Relaxed structures: F-43m ZnS(110) on R3c BiAlO3(11-20)

2 cells of ZnS(110) on 1 of BiAlO3(11-20), with [001] along [1-10-1]; the film is strained by +0.7% and −0.4% in the plane and −0.1% along its normal. The learned potential PET-MAD placed the film on the substrate, for up to three pairs of terminations. DFT then relaxed up to 6 Å on each side of the interface, with the rest of the substrate held and the rest of the film rigid, and the same atoms of each slab alone.

The interface (14 Al, 14 Bi, 42 O, 20 S and 20 Zn atoms), relaxed in r2SCAN+rVV10:
110
Lattice="5.3878 0 0 0.0728 7.5934 0 0 0 50.4" pbc="T T F"
O 2.088 2.393 6.508
O 1.519 5.845 6.689
Bi 0.89 3.89 7.297
O 3.318 0.109 7.363
Bi 0.171 0.002 7.746
Al 3.016 1.836 7.893
Al 2.897 6.042 7.943
O 2.832 4.226 8.209
O 4.528 1.928 8.887
O 4.516 6.167 9.011
O 1.698 6.447 9.216
O 1.822 1.906 9.261
O 0.555 4.067 10.205
Al 0.255 2.152 10.377
Bi 2.764 3.925 10.51
Al 0.34 5.932 10.461
Bi 2.682 0.223 10.646
O 0.401 0.295 10.812
O 1.914 5.855 11.7
O 4.4 2.397 11.753
O 1.726 2.326 11.853
O 4.619 5.865 11.979
O 3.153 0.262 12.954
Bi 0.063 0.044 13.168
Al 3.023 2.116 13.168
Bi 0.099 3.841 13.168
Al 3.06 5.913 13.168
O 3.189 4.058 13.382
O 4.582 2.068 14.357
O 1.712 6.168 14.441
O 4.406 6.168 14.571
O 1.888 2.068 14.655
O 0.495 4.058 15.63
Bi 2.757 0.044 15.844
Al 0.329 2.116 15.844
Bi 2.793 3.841 15.844
Al 0.366 5.913 15.844
O 0.459 0.262 16.058
O 1.925 5.865 17.032
O 4.37 2.372 17.117
O 1.676 2.372 17.246
O 4.619 5.865 17.331
O 3.153 0.262 18.305
Bi 0.063 0.044 18.519
Al 3.023 2.116 18.519
Bi 0.099 3.841 18.519
Al 3.06 5.913 18.519
O 3.189 4.058 18.733
O 1.689 6.131 19.74
O 4.511 2.084 19.796
O 1.796 2.105 19.899
O 4.396 6.157 19.962
O 0.475 4.077 21.019
Bi 2.713 0.16 21.125
Bi 2.732 3.934 21.068
Al 0.329 2.099 21.25
Al 0.357 5.975 21.256
O 0.511 0.256 21.359
O 1.991 5.805 22.259
O 1.816 2.37 22.409
O 4.647 2.251 22.802
O 4.788 5.855 22.909
O 2.976 0.243 23.485
Al 3.106 5.903 23.647
Al 3.038 2.165 23.666
Bi 0.141 4.002 23.939
O 3.33 4.047 23.937
Bi 0.849 0.242 24.447
O 2.049 6.101 25.125
O 2.023 1.958 25.166
S 4.523 0.189 26.705
S 4.537 3.992 26.666
Zn 3.161 5.886 26.75
Zn 3.14 2.113 26.777
Zn 0.439 0.198 28.622
S 1.797 2.09 28.639
Zn 0.467 3.998 28.574
S 1.836 5.884 28.628
S 4.479 0.191 30.514
Zn 3.163 2.106 30.521
S 4.528 3.989 30.498
Zn 3.197 5.89 30.517
Zn 0.444 0.2 32.407
S 1.808 2.09 32.406
Zn 0.48 3.996 32.407
S 1.845 5.886 32.406
S 4.484 0.191 34.304
Zn 3.156 2.098 34.304
S 4.52 3.988 34.304
Zn 3.192 5.895 34.304
Zn 0.444 0.2 36.202
S 1.808 2.09 36.201
Zn 0.48 3.996 36.202
S 1.845 5.886 36.201
S 4.484 0.191 38.099
Zn 3.156 2.098 38.099
S 4.52 3.988 38.099
Zn 3.192 5.895 38.099
Zn 0.452 0.208 39.969
S 1.824 2.097 40.015
Zn 0.489 4.005 39.969
S 1.86 5.893 40.015
S 4.48 0.203 41.871
S 4.517 3.999 41.871
Zn 3.149 2.109 41.972
Zn 3.185 5.906 41.972
Zn 0.821 0.218 43.343
Zn 0.857 4.015 43.343
S 1.895 2.106 43.906
S 1.931 5.902 43.906

The strained slab of F-43m ZnS(110) alone (20 S and 20 Zn atoms), relaxed in r2SCAN+rVV10:
40
Lattice="5.3878 0 0 0.0728 7.5934 0 0 0 30.72" pbc="T T F"
S 4.602 0.204 6.705
S 4.638 4.001 6.707
Zn 3.567 2.113 7.27
Zn 3.601 5.91 7.269
Zn 0.468 0.206 8.641
Zn 0.504 4.003 8.643
S 1.836 2.096 8.744
S 1.872 5.894 8.744
S 4.53 0.195 10.601
Zn 3.196 2.103 10.645
S 4.567 3.991 10.601
Zn 3.232 5.899 10.645
Zn 0.471 0.196 12.515
S 1.836 2.085 12.515
Zn 0.508 3.992 12.515
S 1.872 5.882 12.515
S 4.511 0.187 14.412
Zn 3.183 2.094 14.413
S 4.548 3.983 14.412
Zn 3.22 5.891 14.413
Zn 0.471 0.196 16.31
S 1.836 2.085 16.31
Zn 0.508 3.992 16.31
S 1.872 5.882 16.31
S 4.511 0.187 18.207
Zn 3.183 2.094 18.208
S 4.548 3.983 18.207
Zn 3.22 5.891 18.208
Zn 0.48 0.204 20.077
S 1.851 2.092 20.123
Zn 0.516 4 20.077
S 1.888 5.889 20.123
S 4.508 0.198 21.98
S 4.544 3.995 21.98
Zn 3.176 2.105 22.081
Zn 3.212 5.902 22.081
Zn 0.848 0.214 23.451
Zn 0.885 4.011 23.451
S 1.922 2.101 24.015
S 1.959 5.898 24.015

The interface (14 Al, 14 Bi, 42 O, 20 S and 20 Zn atoms), relaxed in r2SCAN+rVV10:
110
Lattice="5.3878 0 0 0.0728 7.5934 0 0 0 50.4" pbc="T T F"
O 4.176 2.322 6.507
O 4.414 5.783 6.67
Bi 5.238 3.905 7.404
Bi 5.234 0.099 7.581
O 3.051 0.223 7.57
Al 3.12 2.039 7.969
Al 3.126 5.962 8.008
O 3.176 4.07 8.114
O 4.565 1.868 9.048
O 1.669 6.189 9.027
O 1.837 2.037 9.224
O 4.433 6.305 9.234
O 0.485 4.061 10.235
Al 0.309 2.127 10.444
Al 0.368 5.93 10.449
Bi 2.72 0.138 10.537
Bi 2.724 3.9 10.534
O 0.496 0.266 10.781
O 1.932 5.84 11.656
O 4.388 2.368 11.768
O 1.702 2.361 11.854
O 4.619 5.865 11.963
O 3.153 0.262 12.938
Bi 0.063 0.044 13.152
Al 3.023 2.116 13.152
Bi 0.099 3.841 13.152
Al 3.06 5.913 13.152
O 3.189 4.058 13.366
O 4.582 2.068 14.34
O 1.712 6.168 14.425
O 1.888 2.068 14.639
O 4.406 6.168 14.554
O 0.495 4.058 15.614
Bi 2.757 0.044 15.827
Al 0.329 2.116 15.827
Bi 2.793 3.841 15.827
Al 0.366 5.913 15.827
O 0.459 0.262 16.041
O 1.925 5.865 17.016
O 4.37 2.372 17.101
O 1.676 2.372 17.23
O 4.619 5.865 17.314
O 3.153 0.262 18.289
Bi 0.063 0.044 18.503
Al 3.023 2.116 18.503
Bi 0.099 3.841 18.503
Al 3.06 5.913 18.503
O 3.189 4.058 18.717
O 4.596 2.063 19.681
O 1.755 6.124 19.805
O 4.434 6.158 19.883
O 1.906 2.062 20.003
O 0.512 4.056 20.923
Bi 2.687 0.122 21.139
Bi 2.726 3.949 21.123
Al 0.32 2.103 21.201
Al 0.35 5.955 21.2
O 0.485 0.258 21.334
O 1.867 5.821 22.404
O 4.414 2.381 22.468
O 1.618 2.385 22.619
O 4.636 5.735 22.634
O 3.033 0.248 23.564
Al 3.058 2.147 23.636
Al 3.153 5.909 23.644
Bi 5.336 3.962 23.915
O 3.136 4.055 23.952
Bi 5.223 0.2 24.444
O 4.145 1.986 25.139
O 4.152 6.119 25.201
S 1.605 4.066 26.633
S 1.551 0.278 26.683
Zn 2.965 2.196 26.774
Zn 2.981 5.928 26.803
Zn 0.255 0.262 28.618
S 4.33 2.175 28.622
Zn 0.338 4.056 28.559
S 4.369 5.959 28.634
S 1.615 0.269 30.504
Zn 2.971 2.165 30.514
S 1.64 4.065 30.5
Zn 3.007 5.946 30.518
Zn 0.265 0.26 32.404
S 4.325 2.167 32.403
Zn 0.301 4.056 32.404
S 4.361 5.963 32.403
S 1.612 0.269 34.3
Zn 2.977 2.158 34.301
S 1.649 4.065 34.3
Zn 3.013 5.955 34.301
Zn 0.265 0.26 36.199
S 4.325 2.167 36.198
Zn 0.301 4.056 36.199
S 4.361 5.963 36.198
S 1.612 0.269 38.096
Zn 2.977 2.158 38.096
S 1.649 4.065 38.096
Zn 3.013 5.955 38.096
Zn 0.256 0.252 39.965
S 4.309 2.16 40.011
Zn 0.293 4.048 39.965
S 4.345 5.956 40.011
S 1.616 0.257 41.868
S 1.652 4.054 41.868
Zn 2.984 2.147 41.969
Zn 3.02 5.944 41.969
Zn 5.275 0.242 43.339
Zn 5.312 4.038 43.339
S 4.238 2.151 43.903
S 4.274 5.947 43.903

The interface (14 Al, 14 Bi, 42 O, 20 S and 20 Zn atoms), relaxed in r2SCAN+rVV10:
110
Lattice="5.3878 0 0 0.0728 7.5934 0 0 0 50.4" pbc="T T F"
O 4.513 5.861 6.576
O 1.227 2.212 6.731
O 3.182 0.384 7.448
Bi 5.332 0.047 7.478
Bi 0.197 3.829 7.696
Al 2.711 2.104 7.77
O 3.005 3.985 7.791
Al 3.206 5.832 7.816
O 4.566 2.132 8.81
O 1.723 6.189 8.856
O 4.385 6.183 9.174
O 1.884 2.035 9.357
O 0.515 4.073 10.123
Bi 2.764 0.033 10.37
Al 0.294 2.102 10.361
Bi 2.787 3.825 10.441
Al 0.363 5.932 10.372
O 0.445 0.254 10.62
O 4.35 2.374 11.64
O 1.926 5.852 11.551
O 1.647 2.416 11.837
O 4.619 5.865 11.876
O 3.153 0.262 12.851
Bi 0.063 0.044 13.065
Al 3.023 2.116 13.065
Bi 0.099 3.841 13.065
Al 3.06 5.913 13.065
O 3.189 4.058 13.279
O 4.582 2.068 14.254
O 1.712 6.168 14.338
O 4.406 6.168 14.467
O 1.888 2.068 14.552
O 0.495 4.058 15.527
Bi 2.757 0.044 15.741
Al 0.329 2.116 15.741
Bi 2.793 3.841 15.741
Al 0.366 5.913 15.741
O 0.459 0.262 15.954
O 1.925 5.865 16.929
O 4.37 2.372 17.014
O 1.676 2.372 17.143
O 4.619 5.865 17.228
O 3.153 0.262 18.202
Bi 0.063 0.044 18.416
Al 3.023 2.116 18.416
Bi 0.099 3.841 18.416
Al 3.06 5.913 18.416
O 3.189 4.058 18.63
O 4.581 2.041 19.628
O 1.685 6.227 19.642
O 4.404 6.187 19.844
O 1.871 2.019 19.921
O 0.468 4.057 20.802
Bi 2.726 0.066 20.945
Bi 2.769 3.831 21.056
Al 0.272 2.153 21.225
Al 0.333 5.889 21.168
O 0.517 0.26 21.469
O 2.012 5.756 22.111
O 4.258 2.297 22.38
O 1.606 2.57 22.607
O 4.594 5.872 22.672
Al 2.984 1.949 23.526
Al 2.991 6.048 23.62
O 2.628 0.235 23.662
Bi 0.367 7.477 24.028
Bi 5.303 4.032 24.607
O 1.437 5.737 24.565
O 3.443 2.63 25.055
O 3.966 5.678 25.127
Zn 2.546 5.887 26.589
S 1.211 0.303 26.687
Zn 2.57 2.18 26.735
S 1.142 4.01 26.944
Zn 5.209 0.222 28.56
S 3.858 2.119 28.643
S 3.859 5.962 28.575
Zn 5.122 4.045 28.765
S 1.108 0.233 30.507
Zn 2.472 2.107 30.516
Zn 2.539 5.949 30.493
S 1.185 4.045 30.559
Zn 5.158 0.231 32.414
S 3.83 2.138 32.414
Zn 5.194 4.028 32.414
S 3.866 5.935 32.414
S 1.118 0.24 34.311
Zn 2.482 2.13 34.312
S 1.154 4.037 34.311
Zn 2.518 5.926 34.312
Zn 5.158 0.231 36.209
S 3.83 2.138 36.209
Zn 5.194 4.028 36.209
S 3.866 5.935 36.209
S 1.118 0.24 38.106
Zn 2.482 2.13 38.107
S 1.154 4.037 38.106
Zn 2.518 5.926 38.107
Zn 5.149 0.223 39.976
S 3.814 2.131 40.022
Zn 5.186 4.02 39.976
S 3.85 5.928 40.022
S 1.121 0.228 41.879
S 1.157 4.025 41.879
Zn 2.489 2.119 41.98
Zn 2.526 5.915 41.98
Zn 4.781 0.213 43.35
Zn 4.817 4.01 43.35
S 3.743 2.122 43.914
S 3.78 5.919 43.914
